Relaxed structures: F-43m ZnTe(110) on P63/mmc ScAl3C3(0001)

3 cells of ZnTe(110) on 8 of ScAl3C3(0001), with [001] along [01-10]; the film is strained by +3.6% and −4.9% in the plane and +1.4% along its normal. The learned potential PET-MAD placed the film on the substrate, for up to three pairs of terminations. DFT then relaxed up to 6 Å on each side of the interface, with the rest of the substrate held and the rest of the film rigid, and the same atoms of each slab alone.

The strained slab of F-43m ZnTe(110) alone (27 Te and 27 Zn atoms), relaxed in r2SCAN+rVV10:
54
Lattice="-5.0137 -2.8947 0 6.6849 -11.5786 0 0 0 32" pbc="T T F"
Te 5.456 -11.031 7.074
Te 3.229 -7.17 7.078
Te 0.999 -3.31 7.076
Zn 0.318 -11.423 7.784
Zn -1.91 -7.563 7.784
Zn -4.138 -3.702 7.783
Zn 4.362 -11.658 9.381
Zn 2.133 -7.799 9.382
Zn -0.095 -3.94 9.381
Te 1.994 -10.453 9.494
Te -0.234 -6.593 9.494
Te -2.463 -2.733 9.494
Te 5.599 -10.943 11.622
Te 3.371 -7.084 11.622
Te 1.143 -3.223 11.623
Zn 0.711 -11.192 11.669
Zn -1.517 -7.333 11.668
Zn -3.745 -3.473 11.669
Zn 4.347 -11.668 13.821
Te 1.996 -10.452 13.821
Zn 2.119 -7.808 13.821
Te -0.232 -6.592 13.821
Zn -0.11 -3.949 13.821
Te -2.46 -2.733 13.821
Zn 0.726 -11.185 16.003
Te 5.617 -10.934 16.003
Zn -1.502 -7.326 16.003
Te 3.389 -7.075 16.003
Zn -3.731 -3.466 16.003
Te 1.161 -3.215 16.003
Zn 4.347 -11.668 18.186
Te 1.996 -10.452 18.186
Zn 2.119 -7.808 18.186
Te -0.232 -6.592 18.186
Zn -0.11 -3.949 18.186
Te -2.46 -2.733 18.186
Zn 0.717 -11.199 20.337
Zn -1.512 -7.34 20.337
Zn -3.74 -3.48 20.337
Te 5.603 -10.95 20.385
Te 3.375 -7.09 20.385
Te 1.147 -3.231 20.385
Te 1.998 -10.461 22.512
Te -0.23 -6.601 22.512
Te -2.458 -2.742 22.512
Zn 4.362 -11.669 22.623
Zn 2.133 -7.81 22.623
Zn -0.095 -3.95 22.623
Zn 0.325 -11.433 24.224
Zn -1.903 -7.573 24.224
Zn -4.132 -3.714 24.224
Te 5.456 -11.043 24.926
Te 3.228 -7.183 24.926
Te 0.999 -3.324 24.926
